Relaxed structures: I4/mmm WSi2(001) on P-3m1 ZrSe2(0001)

6 cells of WSi2(001) on 5 of ZrSe2(0001), with [010] along [1-100]; the film is strained by +2.6% and −1.3% in the plane and −0.1% along its normal. The learned potential PET-MAD placed the film on the substrate, for up to three pairs of terminations. DFT then relaxed up to 6 Å on each side of the interface, with the rest of the substrate held and the rest of the film rigid, and the same atoms of each slab alone.

The interface (40 Se, 36 Si, 18 W and 20 Zr atoms), relaxed in r2SCAN+rVV10:
114
Lattice="0 6.5747 0 -9.4897 -3.2873 0 0 0 48" pbc="T T F"
Se -7.59 -2.192 6.904
Se -9.488 1.095 6.904
Se -5.692 1.095 6.904
Se -1.897 1.095 6.904
Se -3.795 4.383 6.904
Zr -7.597 -0.009 8.466
Zr -3.801 -0.009 8.466
Zr -5.699 3.279 8.466
Zr -1.903 3.279 8.466
Zr -0.005 6.566 8.466
Se -5.695 -1.094 10.024
Se -7.593 2.193 10.024
Se -3.797 2.193 10.024
Se -0.002 2.193 10.024
Se -1.899 5.48 10.024
Se -7.592 -2.192 13.042
Se -5.694 1.096 13.042
Se -1.898 1.096 13.042
Se -3.796 4.383 13.042
Se 0 4.383 13.042
Zr -7.592 0 14.61
Zr -3.796 0 14.61
Zr 0 0 14.61
Zr -5.694 3.287 14.61
Zr -1.898 3.287 14.61
Se -5.694 -1.096 16.177
Se -7.592 2.192 16.177
Se -3.796 2.192 16.177
Se 0 2.192 16.177
Se -1.898 5.479 16.177
Se -7.592 -2.192 19.235
Se -5.694 1.096 19.235
Se -1.898 1.096 19.235
Se -3.796 4.383 19.235
Se 0 4.383 19.235
Zr -7.592 0 20.802
Zr -3.796 0 20.802
Zr 0 0 20.802
Zr -5.694 3.287 20.802
Zr -1.898 3.287 20.802
Se -5.694 -1.096 22.37
Se -7.592 2.192 22.37
Se -3.796 2.192 22.37
Se 0 2.192 22.37
Se -1.898 5.479 22.37
Se -7.605 -2.146 25.301
Se -3.804 4.43 25.335
Se 0 4.43 25.303
Se -5.647 1.102 25.37
Se -1.963 1.102 25.369
Zr -5.725 3.358 26.818
Zr -1.884 3.358 26.818
Zr -7.603 0.069 26.856
Zr -0.01 0.074 26.851
Zr -3.807 -0.008 27.011
Se -5.824 -1.096 28.494
Se -7.544 2.231 28.494
Se -0.067 2.233 28.496
Se -3.806 2.257 28.517
Se -1.783 5.482 28.491
Si -6.93 -1.071 30.968
Si -3.819 -1.07 30.968
Si -6.999 2.211 30.962
Si -3.818 2.205 30.961
Si -0.634 2.211 30.962
Si -0.704 5.508 30.967
W -8.556 -2.709 32.211
W -8.569 0.579 32.206
W -5.402 0.598 32.212
W -2.233 0.597 32.212
W -5.397 3.825 32.226
W -2.239 3.825 32.223
Si -6.991 -1.069 33.485
Si -3.817 -1.072 33.477
Si -6.973 2.216 33.499
Si -3.818 2.213 33.509
Si -0.662 2.216 33.498
Si -0.645 5.506 33.485
Si -8.562 -2.718 34.777
Si -8.563 0.569 34.777
Si -5.4 0.566 34.78
Si -2.234 0.566 34.78
Si -5.401 3.856 34.78
Si -2.235 3.857 34.78
W -6.981 -1.076 36.085
W -3.818 -1.076 36.085
W -6.981 2.212 36.085
W -3.818 2.212 36.085
W -0.654 2.212 36.085
W -0.654 5.499 36.085
Si -8.561 -2.72 37.368
Si -8.561 0.567 37.368
Si -5.398 0.567 37.368
Si -2.234 0.567 37.368
Si -5.398 3.854 37.368
Si -2.234 3.854 37.368
Si -6.976 -1.078 38.669
Si -3.813 -1.078 38.669
Si -6.976 2.209 38.669
Si -3.813 2.209 38.669
Si -0.65 2.209 38.669
Si -0.65 5.496 38.669
W -8.559 -2.721 39.919
W -8.559 0.566 39.919
W -5.395 0.566 39.919
W -2.232 0.566 39.919
W -5.395 3.853 39.919
W -2.232 3.853 39.919
Si -6.974 -1.079 41.182
Si -3.81 -1.079 41.182
Si -6.974 2.208 41.182
Si -3.81 2.208 41.182
Si -0.647 2.208 41.182
Si -0.647 5.495 41.182

The strained slab of I4/mmm WSi2(001) alone (36 Si and 18 W atoms), relaxed in r2SCAN+rVV10:
54
Lattice="0 6.5747 0 -9.4897 -3.2873 0 0 0 24" pbc="T T F"
Si -6.985 -1.053 6.902
Si -3.821 -1.053 6.902
Si -6.985 2.235 6.902
Si -3.822 2.235 6.902
Si -0.658 2.235 6.902
Si -0.658 5.522 6.902
W -8.566 -2.696 8.135
W -8.566 0.591 8.135
W -5.403 0.591 8.135
W -2.24 0.591 8.135
W -5.403 3.878 8.135
W -2.24 3.878 8.135
Si -6.985 -1.053 9.403
Si -3.822 -1.053 9.403
Si -6.985 2.235 9.403
Si -3.822 2.235 9.403
Si -0.658 2.235 9.403
Si -0.658 5.522 9.403
Si -8.567 -2.696 10.695
Si -8.567 0.591 10.695
Si -5.404 0.591 10.695
Si -2.241 0.591 10.695
Si -5.404 3.878 10.695
Si -2.241 3.878 10.695
W -6.986 -1.052 12
W -3.823 -1.052 12
W -6.986 2.235 12
W -3.823 2.235 12
W -0.659 2.235 12
W -0.659 5.522 12
Si -8.566 -2.697 13.283
Si -8.566 0.59 13.283
Si -5.402 0.59 13.283
Si -2.239 0.59 13.283
Si -5.402 3.878 13.283
Si -2.239 3.878 13.283
Si -6.981 -1.055 14.584
Si -3.818 -1.055 14.584
Si -6.981 2.232 14.584
Si -3.818 2.232 14.584
Si -0.654 2.232 14.584
Si -0.654 5.52 14.584
W -8.563 -2.698 15.834
W -8.563 0.589 15.834
W -5.4 0.589 15.834
W -2.237 0.589 15.834
W -5.4 3.876 15.834
W -2.237 3.876 15.834
Si -6.979 -1.056 17.097
Si -3.815 -1.056 17.097
Si -6.979 2.231 17.097
Si -3.815 2.231 17.097
Si -0.652 2.231 17.097
Si -0.652 5.519 17.097
